Relaxed structures: P63/mmc CaIn2P2(0001) on P-421m BaS3(101)

4 cells of CaIn2P2(0001) on 1 of BaS3(101), with [1-100] along [010]; the film is strained by −0.5% and −1.7% in the plane and +0.7% along its normal. The learned potential PET-MAD placed the film on the substrate, for up to three pairs of terminations. DFT then relaxed up to 6 Å on each side of the interface, with the rest of the substrate held and the rest of the film rigid, and the same atoms of each slab alone.

The interface (12 Ba, 12 Ca, 24 In, 24 P and 36 S atoms), relaxed in r2SCAN+rVV10:
108
Lattice="6.8689 0 0 0 8.0323 0 0 0 60.48" pbc="T T F"
S 4.629 2.552 6.92
Ba 3.442 7.825 7.754
S 2.286 4.747 8.187
S 0.056 7.42 8.22
S 5.658 5.816 8.498
S 3.501 3.094 8.566
Ba 6.809 2.901 9.247
S 1.192 7.954 9.88
S 4.672 0.553 10.573
Ba 3.422 5.653 11.099
S 2.189 2.691 11.807
S 6.86 5.264 11.833
S 3.411 1.046 12.149
S 5.638 3.614 12.157
Ba 0 0.601 12.877
S 1.231 5.719 13.434
S 4.665 6.453 14.101
Ba 3.434 3.538 14.657
S 2.204 0.525 15.377
S 0 3.091 15.396
S 5.638 1.456 15.718
S 3.434 6.923 15.699
Ba 0 6.475 16.438
S 1.231 3.561 16.994
S 4.665 4.294 17.662
Ba 3.434 1.38 18.218
S 2.204 6.399 18.938
S 0 0.932 18.957
S 3.434 4.765 19.26
S 5.638 7.33 19.279
Ba 0 4.317 19.998
S 1.231 1.403 20.555
S 4.665 2.136 21.222
Ba 3.434 7.254 21.779
S 2.216 4.266 22.53
S 6.868 6.786 22.502
S 3.435 2.616 22.842
S 5.638 5.162 22.895
Ba 0.009 2.119 23.446
S 1.266 7.262 24.076
S 4.528 0.141 24.823
Ba 3.608 4.999 25.505
S 1.947 2.352 25.924
S 3.186 0.753 26.339
Ba 0.06 7.886 26.883
S 5.21 3.104 27.528
S 6.541 4.713 27.458
S 2.661 6.097 28.194
In 0.863 1.13 29.8
In 4.221 3.154 29.95
In 0.85 5.217 29.893
In 3.932 7.066 30.142
P 5.255 1.058 31.014
P 1.901 3.194 31.069
P 5.349 5.134 31.079
P 1.753 7.164 31.431
Ca 6.43 3.098 32.906
Ca 2.965 1.15 32.959
Ca 2.98 5.138 33.005
Ca 6.371 7.163 33.002
P 0.677 1.124 34.77
P 4.111 3.132 34.77
P 0.677 5.14 34.77
P 4.111 7.148 34.77
In 5.247 1.125 35.961
In 1.812 3.133 35.961
In 5.247 5.141 35.961
In 1.812 7.149 35.961
In 5.245 1.127 38.741
In 1.811 3.136 38.741
In 5.245 5.144 38.741
In 1.811 7.152 38.741
P 0.675 1.128 39.934
P 4.109 3.136 39.934
P 0.675 5.144 39.934
P 4.109 7.152 39.934
Ca 2.968 1.128 41.738
Ca 6.402 3.136 41.738
Ca 2.968 5.145 41.738
Ca 6.402 7.153 41.738
P 5.261 1.127 43.542
P 1.826 3.135 43.542
P 5.261 5.143 43.542
P 1.826 7.151 43.542
In 0.691 1.125 44.735
In 4.125 3.134 44.735
In 0.691 5.142 44.735
In 4.125 7.15 44.735
In 0.693 1.124 47.515
In 4.128 3.132 47.515
In 0.693 5.14 47.515
In 4.128 7.148 47.515
P 5.262 1.124 48.708
P 1.828 3.132 48.708
P 5.262 5.14 48.708
P 1.828 7.148 48.708
Ca 2.964 1.126 50.543
Ca 6.399 3.134 50.543
Ca 2.964 5.142 50.543
Ca 6.399 7.15 50.543
P 0.669 1.124 52.286
P 4.103 3.132 52.286
P 0.669 5.141 52.286
P 4.103 7.149 52.286
In 5.237 1.124 53.551
In 1.802 3.132 53.551
In 5.237 5.14 53.551
In 1.802 7.148 53.551

The slab of P-421m BaS3(101) alone (12 Ba and 36 S atoms), relaxed in r2SCAN+rVV10:
48
Lattice="6.8689 0 0 0 8.0323 0 0 0 34.56" pbc="T T F"
S 4.629 2.552 6.871
Ba 3.442 7.825 7.705
S 2.286 4.747 8.138
S 0.056 7.42 8.171
S 5.658 5.816 8.449
S 3.501 3.094 8.517
Ba 6.809 2.901 9.198
S 1.192 7.954 9.831
S 4.672 0.553 10.524
Ba 3.422 5.653 11.05
S 2.189 2.691 11.758
S 6.86 5.264 11.784
S 3.411 1.046 12.1
S 5.638 3.614 12.109
Ba 0 0.601 12.828
S 1.231 5.719 13.385
S 4.665 6.453 14.052
Ba 3.434 3.538 14.608
S 2.204 0.525 15.328
S 0 3.091 15.347
S 5.638 1.456 15.669
S 3.434 6.923 15.65
Ba 0 6.475 16.389
S 1.231 3.561 16.945
S 4.665 4.294 17.613
Ba 3.434 1.38 18.169
S 0 0.932 18.908
S 2.204 6.399 18.889
S 3.434 4.765 19.211
S 5.638 7.33 19.23
Ba 0 4.317 19.95
S 1.231 1.403 20.506
S 4.665 2.136 21.174
Ba 3.434 7.254 21.73
S 2.205 4.249 22.475
S 6.846 6.814 22.455
S 3.432 2.599 22.779
S 5.628 5.166 22.791
Ba 6.859 2.204 23.524
S 1.237 7.306 24.034
S 4.641 7.952 24.719
Ba 3.381 4.984 25.367
S 0.075 4.763 26.024
S 2.224 2.047 26.093
S 3.487 0.437 26.372
S 5.704 3.132 26.422
Ba 0.005 0.044 26.864
S 1.198 5.327 27.671

The strained slab of P63/mmc CaIn2P2(0001) alone (12 Ca, 24 In and 24 P atoms), relaxed in r2SCAN+rVV10:
60
Lattice="6.8689 0 0 0 8.0323 0 0 0 38.4" pbc="T T F"
In 3.985 3.326 7.114
In 0.554 4.927 7.112
In 0.706 1.119 8.232
In 4.14 7.138 8.233
P 5.152 1.29 8.743
P 1.717 6.965 8.737
P 1.826 3.165 8.918
P 5.26 5.091 8.915
Ca 2.967 1.18 10.741
Ca 6.374 3.189 10.678
Ca 2.94 5.069 10.677
Ca 6.401 7.079 10.739
P 0.659 1.118 12.507
P 4.093 3.126 12.507
P 0.659 5.134 12.507
P 4.093 7.142 12.507
In 5.229 1.119 13.698
In 1.794 3.127 13.698
In 5.229 5.135 13.698
In 1.794 7.144 13.698
In 5.227 1.122 16.478
In 1.793 3.13 16.478
In 5.227 5.138 16.478
In 1.793 7.146 16.478
P 0.657 1.122 17.671
P 4.092 3.13 17.671
P 0.657 5.138 17.671
P 4.092 7.146 17.671
Ca 2.95 1.123 19.475
Ca 6.384 3.131 19.475
Ca 2.95 5.139 19.475
Ca 6.384 7.147 19.475
P 5.243 1.121 21.279
P 1.808 3.129 21.279
P 5.243 5.138 21.279
P 1.808 7.145 21.279
In 0.673 1.12 22.471
In 4.108 3.128 22.471
In 0.673 5.136 22.471
In 4.108 7.144 22.471
In 0.675 1.118 25.252
In 4.11 3.126 25.252
In 0.675 5.134 25.252
In 4.11 7.142 25.252
P 5.244 1.118 26.445
P 1.81 3.126 26.445
P 5.244 5.134 26.445
P 1.81 7.142 26.445
Ca 2.946 1.12 28.28
Ca 6.381 3.128 28.28
Ca 2.946 5.136 28.28
Ca 6.381 7.144 28.28
P 0.651 1.118 30.023
P 4.085 3.127 30.023
P 0.651 5.135 30.023
P 4.085 7.143 30.023
In 5.219 1.118 31.288
In 1.784 3.126 31.288
In 5.219 5.134 31.288
In 1.784 7.142 31.288
